Relaxed surfaces of Sr3NiNb2O9 (P-3c1)

Miller indices refer to the conventional cell with roughly a = 5.7 Å, c = 13.8 Å. A slab's termination, or an adsorbate's site, needn't be the most stable one. Unless it was free, the lattice is the bulk crystal's, which may come from another functional.

A (10-14) slab (16 Nb, 8 Ni, 72 O and 24 Sr atoms), relaxed in r2SCAN with the first 44 atoms held:
120
Lattice="5.646 0 0 0 23.9192 0 0 0 26.4177" pbc="T T F"
O 1.563 2.788 11.19
O 4.083 14.748 11.19
O 4.337 2.428 11.444
O 1.309 14.388 11.444
Ni 0 3.963 11.801
Sr 2.823 9.943 11.801
O 5.404 9.943 11.801
Ni 0 15.923 11.801
O 0.242 21.903 11.801
Sr 2.823 21.903 11.801
O 1.309 5.499 12.159
O 4.337 17.458 12.159
O 4.083 5.138 12.413
O 1.563 17.098 12.413
Sr 0 0.643 12.748
O 2.569 0.644 12.7
Nb 2.823 6.56 12.659
Sr 0 12.603 12.748
O 3.077 12.603 12.7
Nb 2.823 18.52 12.659
O 1.533 8.116 13.088
O 4.113 20.075 13.088
O 4.356 7.773 13.33
O 1.29 19.732 13.33
O 0.254 3.285 13.718
Sr 2.823 3.285 13.67
Sr 2.823 15.245 13.67
O 5.392 15.244 13.718
Nb 0 9.328 13.759
Nb 0 21.288 13.759
O 1.26 10.75 14.005
O 4.386 22.709 14.005
O 4.132 10.39 14.258
O 1.514 22.349 14.258
Sr 0 5.945 14.616
O 2.581 5.945 14.616
Ni 2.823 11.925 14.616
Sr 0 17.905 14.616
O 3.065 17.905 14.616
Ni 2.823 23.884 14.616
O 4.132 1.5 14.974
O 1.514 13.46 14.974
O 1.26 1.14 15.228
O 4.386 13.1 15.228
O 0.167 3.949 7.243
O 5.479 15.908 7.243
O 0.251 11.52 8.143
O 5.395 23.479 8.143
Nb 5.584 5.443 8.236
O 4.062 6.505 8.22
Nb 0.062 17.403 8.236
O 1.584 18.465 8.22
Sr 2.765 11.375 8.305
Sr 2.881 23.335 8.305
O 1.424 6.447 8.764
O 4.222 18.406 8.764
O 3.042 1.802 8.993
Sr 5.606 2.039 9.014
O 2.604 13.762 8.993
Sr 0.04 13.999 9.014
Ni 2.829 7.871 9.054
Ni 2.817 19.831 9.054
O 4.152 9.426 9.277
O 1.495 21.386 9.277
O 1.387 9.224 9.548
O 4.259 21.184 9.548
Nb 5.641 10.554 9.732
Nb 0.005 22.513 9.732
O 5.309 4.567 9.87
O 0.337 16.527 9.87
Sr 2.803 4.652 10.042
Sr 2.843 16.612 10.042
O 1.308 0.077 10.298
O 4.338 12.036 10.298
O 1.522 11.738 10.558
O 4.124 23.698 10.558
Nb 2.837 1.366 10.907
O 3.113 7.278 10.899
Sr 0.036 7.427 10.893
Nb 2.809 13.326 10.907
O 2.533 19.238 10.899
Sr 5.61 19.387 10.893
Nb 5.632 2.562 15.511
Sr 2.859 8.461 15.524
O 0.29 8.61 15.518
Nb 0.014 14.522 15.511
Sr 2.787 20.42 15.524
O 5.356 20.57 15.518
O 4.345 4.15 15.859
O 1.301 16.11 15.859
O 1.515 3.852 16.12
O 4.131 15.811 16.12
Sr 5.626 11.236 16.376
Sr 0.02 23.195 16.376
O 2.486 11.321 16.548
O 3.16 23.28 16.548
Nb 2.818 5.334 16.686
Nb 2.828 17.294 16.686
O 4.21 6.664 16.87
O 1.436 18.624 16.87
O 1.328 6.462 17.141
O 4.318 18.421 17.141
Sr 2.863 1.889 17.403
O 5.427 2.126 17.425
Ni 0.005 8.017 17.363
Sr 2.783 13.849 17.403
O 0.219 14.086 17.425
Ni 5.641 19.977 17.363
O 4.247 9.441 17.653
O 1.399 21.401 17.653
Sr 5.588 4.513 18.113
Sr 0.058 16.473 18.113
O 1.239 9.383 18.197
Nb 2.761 10.445 18.182
O 4.407 21.343 18.197
Nb 2.885 22.404 18.182
O 3.074 4.368 18.275
O 2.572 16.328 18.275
O 2.99 11.94 19.175
O 2.656 23.899 19.175
